Relaxed structures: Cmcm Hf3AlN(001) on P63mc ZnS(10-10) [4H polytype]

5 cells of Hf3AlN(001) on 2 of ZnS(10-10), with [310] along [1-210]; the film is strained by +2.4% and −1.3% in the plane and −0.4% along its normal. The learned potential PET-MAD placed the film on the substrate, for up to three pairs of terminations. DFT then relaxed up to 6 Å on each side of the interface, with the rest of the substrate held and the rest of the film rigid, and the same atoms of each slab alone.

The strained slab of Cmcm Hf3AlN(001) alone (15 Al, 45 Hf and 15 N atoms), relaxed in r2SCAN+rVV10:
75
Lattice="-7.5918 0 0 -3.7959 -12.425 0 0 0 25.6" pbc="T T F"
Hf -5.18 -11.533 7.073
Hf -2.903 -9.048 7.073
Hf -8.217 -6.563 7.073
Hf -5.94 -4.078 7.073
Hf -3.662 -1.593 7.073
N -7.362 -11.836 7.273
N -5.084 -9.351 7.273
N -2.806 -6.865 7.273
N -8.121 -4.381 7.273
N -5.843 -1.896 7.273
Hf -9.595 -12.089 7.747
Hf -7.318 -9.604 7.748
Hf -5.04 -7.119 7.747
Hf -2.763 -4.634 7.747
Hf -8.077 -2.149 7.748
Al -4.187 -12.403 9.554
Hf -7.042 -12.115 9.584
Al -9.501 -9.918 9.554
Hf -4.764 -9.63 9.584
Al -7.224 -7.433 9.554
Hf -2.487 -7.145 9.584
Al -4.946 -4.948 9.554
Hf -7.801 -4.66 9.584
Al -2.669 -2.463 9.554
Hf -5.524 -2.175 9.584
Hf -9.633 -12.061 11.393
Hf -7.355 -9.576 11.393
Hf -5.078 -7.091 11.393
Hf -2.8 -4.606 11.393
Hf -8.114 -2.121 11.393
N -7.423 -11.782 11.78
N -5.145 -9.297 11.78
N -2.868 -6.812 11.78
N -8.182 -4.327 11.78
N -5.904 -1.842 11.78
Hf -5.213 -11.499 12.163
Hf -2.935 -9.014 12.163
Hf -8.249 -6.529 12.163
Hf -5.972 -4.044 12.163
Hf -3.694 -1.559 12.163
Hf -7.791 -11.454 13.976
Al -10.626 -11.188 13.964
Hf -5.513 -8.969 13.976
Al -8.349 -8.703 13.964
Hf -3.235 -6.484 13.976
Al -6.071 -6.218 13.964
Hf -8.55 -3.999 13.976
Al -3.794 -3.733 13.964
Hf -6.272 -1.514 13.976
Al -1.516 -1.248 13.964
Hf -5.208 -11.507 15.786
Hf -2.93 -9.022 15.786
Hf -8.245 -6.537 15.786
Hf -5.967 -4.052 15.786
Hf -3.69 -1.567 15.786
N -7.412 -11.79 16.134
N -5.134 -9.305 16.134
N -2.857 -6.82 16.134
N -8.171 -4.335 16.134
N -5.893 -1.85 16.134
Hf -9.63 -12.056 16.555
Hf -7.353 -9.572 16.555
Hf -5.075 -7.087 16.555
Hf -2.798 -4.601 16.555
Hf -8.112 -2.116 16.555
Hf -7.041 -12.107 18.246
Hf -4.763 -9.623 18.246
Hf -2.486 -7.138 18.246
Hf -7.8 -4.652 18.246
Hf -5.522 -2.167 18.246
Al -9.472 -9.946 18.498
Al -7.194 -7.461 18.498
Al -4.917 -4.976 18.498
Al -2.639 -2.491 18.498
Al -0.361 -0.006 18.498

The interface (15 Al, 45 Hf, 15 N, 48 S and 48 Zn atoms), relaxed in r2SCAN+rVV10:
171
Lattice="-7.5918 0 0 -3.7959 -12.425 0 0 0 44.8" pbc="T T F"
S -7.597 -11.805 6.584
S -3.801 -11.805 6.584
Zn -7.592 -9.761 7.263
Zn -3.797 -9.761 7.263
Zn -5.699 -0.192 7.644
Zn -1.903 -0.192 7.644
S -5.695 -2.471 7.715
S -1.9 -2.471 7.715
S -9.492 -8.589 7.809
S -5.696 -8.589 7.809
Zn -9.495 -6.417 8.389
Zn -5.699 -6.417 8.389
Zn -7.593 -2.882 8.858
Zn -3.797 -2.882 8.858
S -7.596 -5.396 8.966
S -3.8 -5.396 8.966
S -9.491 -11.731 9.961
S -5.695 -11.731 9.961
Zn -9.491 -9.446 10.094
Zn -5.695 -9.446 10.094
S -7.593 -8.556 11.104
S -3.797 -8.556 11.104
S -7.592 -2.344 11.137
S -3.796 -2.344 11.137
Zn -7.593 -0.015 11.113
Zn -3.797 -0.015 11.113
Zn -7.592 -6.229 11.176
Zn -3.796 -6.229 11.176
S -5.694 -5.436 12.217
S -1.898 -5.436 12.217
Zn -5.694 -3.106 12.217
Zn -1.898 -3.106 12.217
S -7.592 -11.649 13.313
S -3.796 -11.649 13.313
Zn -7.592 -9.318 13.313
Zn -3.796 -9.318 13.313
S -9.49 -8.539 14.409
S -5.694 -8.539 14.409
Zn -9.49 -6.216 14.409
Zn -5.694 -6.216 14.409
S -5.694 -2.327 14.409
S -1.898 -2.327 14.409
Zn -5.694 -0.003 14.409
Zn -1.898 -0.003 14.409
S -7.592 -5.436 15.505
S -3.796 -5.436 15.505
Zn -7.592 -3.106 15.505
Zn -3.796 -3.106 15.505
S -9.49 -11.649 16.601
S -5.694 -11.649 16.601
Zn -9.49 -9.318 16.601
Zn -5.694 -9.318 16.601
S -7.592 -8.539 17.696
S -3.796 -8.539 17.696
Zn -7.592 -6.216 17.696
Zn -3.796 -6.216 17.696
S -7.592 -2.327 17.696
S -3.796 -2.327 17.696
Zn -7.592 -0.003 17.696
Zn -3.796 -0.003 17.696
S -5.694 -5.436 18.792
S -1.898 -5.436 18.792
Zn -5.694 -3.106 18.792
Zn -1.898 -3.106 18.792
S -7.592 -11.649 19.888
S -3.796 -11.649 19.888
Zn -7.592 -9.318 19.888
Zn -3.796 -9.318 19.888
Zn -9.501 -6.281 20.91
Zn -5.689 -6.254 20.926
S -1.816 -2.269 20.927
Zn -5.684 -12.359 21.05
S -9.502 -8.574 21.039
S -5.689 -8.553 21.047
S -5.688 -2.284 20.981
Zn -9.485 -12.358 21.096
S -7.611 -5.432 21.908
S -3.781 -5.378 21.892
Zn -3.718 -3.041 21.944
Zn -7.572 -3.105 22.064
S -5.553 -11.598 23.235
S -9.442 -11.618 23.334
Zn -9.569 -9.337 23.256
Zn -5.681 -9.327 23.27
Zn -7.62 -6.346 23.973
Zn -3.893 -6.219 23.981
S -3.624 -1.968 23.973
S -7.668 -2.324 24.276
S -7.629 -8.609 24.404
S -3.802 -8.449 24.524
Zn -11.35 -12.366 24.58
Zn -7.448 -11.827 24.771
S -5.755 -5.21 24.838
Zn -5.504 -2.792 24.88
S -1.929 -5.595 25.084
Zn -2.188 -2.133 25.784
Al -4.91 -9.265 26.785
Al -10.383 -11.743 26.903
Hf -7.805 -9.673 26.956
Hf -2.66 -7.267 26.958
Al -1.933 -4.426 27.043
Hf -7.248 -2.143 27.041
Al -4.514 -1.756 27.006
Hf -5.66 -11.977 27.087
Al -7.236 -6.853 27.08
Hf -5.001 -4.615 27.119
Hf -2.253 -2.218 28.694
Hf -10.509 -9.697 28.815
Hf -5.169 -7.221 28.83
Hf -8.278 -12.126 28.85
Hf -7.467 -4.702 28.914
N -8.296 -9.933 29.199
N -2.939 -7.479 29.174
N -7.581 -2.459 29.221
N -2.248 -0.018 29.222
N -5.228 -4.982 29.269
Hf -8.344 -7.767 29.538
Hf -3.022 -5.296 29.527
Hf -6.102 -10.23 29.568
Hf -5.368 -2.769 29.593
Hf -7.654 -0.285 29.571
Al -3.915 -10.542 31.404
Hf -8.668 -10.26 31.408
Al -6.181 -8.067 31.407
Hf -3.331 -7.795 31.395
Al -8.473 -5.601 31.417
Hf -5.617 -5.309 31.42
Al -3.16 -3.099 31.385
Hf -7.929 -2.822 31.407
Al -5.454 -0.596 31.411
Hf -2.616 -0.347 31.403
Hf -6.09 -10.23 33.232
Hf -8.367 -7.745 33.232
Hf -3.053 -5.26 33.232
Hf -5.33 -2.775 33.232
Hf -7.608 -0.29 33.232
N -8.299 -9.947 33.613
N -2.984 -7.462 33.613
N -5.262 -4.977 33.613
N -7.539 -2.492 33.613
N -2.225 -0.007 33.613
Hf -8.23 -12.156 33.982
Hf -10.507 -9.671 33.982
Hf -5.193 -7.186 33.982
Hf -7.471 -4.701 33.982
Hf -2.156 -2.216 33.982
Hf -5.646 -12.11 35.798
Al -10.379 -11.82 35.822
Hf -7.924 -9.624 35.798
Al -5.065 -9.335 35.822
Hf -2.61 -7.14 35.798
Al -7.343 -6.85 35.822
Hf -4.887 -4.654 35.798
Al -2.028 -4.365 35.822
Hf -7.165 -2.17 35.798
Al -4.306 -1.88 35.822
Hf -8.217 -12.138 37.651
Hf -10.494 -9.653 37.651
Hf -5.18 -7.168 37.651
Hf -7.458 -4.683 37.651
Hf -2.143 -2.198 37.651
N -5.971 -12.387 38.101
N -8.248 -9.902 38.101
N -2.934 -7.417 38.101
N -5.212 -4.932 38.101
N -7.489 -2.447 38.101
Hf -6.077 -10.219 38.288
Hf -8.354 -7.734 38.288
Hf -3.04 -5.249 38.288
Hf -5.318 -2.764 38.288
Hf -7.595 -0.279 38.288

The strained slab of Cmcm Hf3AlN(001) alone (15 Al, 45 Hf and 15 N atoms), relaxed in r2SCAN+rVV10:
75
Lattice="-7.5918 0 0 -3.7959 -12.425 0 0 0 25.6" pbc="T T F"
Al -10.327 -11.765 7.067
Al -5.012 -9.28 7.067
Al -7.29 -6.796 7.067
Al -1.976 -4.309 7.067
Al -4.252 -1.826 7.067
Hf -5.597 -12.085 7.353
Hf -7.873 -9.6 7.353
Hf -2.56 -7.114 7.353
Hf -4.837 -4.631 7.353
Hf -7.114 -2.145 7.353
Hf -8.204 -12.134 9.013
Hf -10.481 -9.649 9.013
Hf -5.167 -7.164 9.013
Hf -7.445 -4.679 9.013
Hf -2.13 -2.194 9.013
N -5.951 -12.392 9.447
N -8.229 -9.908 9.447
N -2.914 -7.423 9.447
N -5.192 -4.938 9.447
N -7.469 -2.453 9.447
Hf -6.021 -10.2 9.809
Hf -8.299 -7.715 9.809
Hf -2.985 -5.23 9.809
Hf -5.262 -2.745 9.809
Hf -7.54 -0.26 9.809
Al -3.848 -10.51 11.63
Hf -8.604 -10.241 11.623
Al -6.126 -8.025 11.63
Hf -3.29 -7.756 11.623
Al -8.403 -5.54 11.63
Hf -5.568 -5.271 11.623
Al -3.089 -3.055 11.63
Hf -7.845 -2.786 11.623
Al -5.367 -0.57 11.63
Hf -2.531 -0.301 11.623
Hf -6.028 -10.196 13.448
Hf -8.305 -7.711 13.448
Hf -2.991 -5.226 13.448
Hf -5.269 -2.741 13.448
Hf -7.546 -0.256 13.448
N -5.959 -12.398 13.83
N -8.237 -9.913 13.83
N -2.922 -7.428 13.83
N -5.2 -4.943 13.83
N -7.478 -2.458 13.83
Hf -8.168 -12.122 14.199
Hf -10.445 -9.637 14.199
Hf -5.131 -7.152 14.199
Hf -7.409 -4.667 14.199
Hf -2.095 -2.182 14.199
Hf -5.585 -12.075 16.015
Al -10.318 -11.786 16.039
Hf -7.862 -9.59 16.015
Al -5.003 -9.301 16.039
Hf -2.548 -7.105 16.015
Al -7.281 -6.816 16.039
Hf -4.826 -4.62 16.015
Al -1.967 -4.331 16.039
Hf -7.103 -2.135 16.015
Al -4.244 -1.846 16.039
Hf -8.155 -12.104 17.867
Hf -10.432 -9.619 17.867
Hf -5.118 -7.134 17.867
Hf -7.396 -4.649 17.867
Hf -2.082 -2.164 17.867
N -5.909 -12.353 18.318
N -8.186 -9.868 18.318
N -2.872 -7.383 18.318
N -5.15 -4.898 18.318
N -7.427 -2.413 18.318
Hf -6.015 -10.185 18.505
Hf -8.293 -7.7 18.505
Hf -2.978 -5.215 18.505
Hf -5.256 -2.73 18.505
Hf -7.533 -0.245 18.505
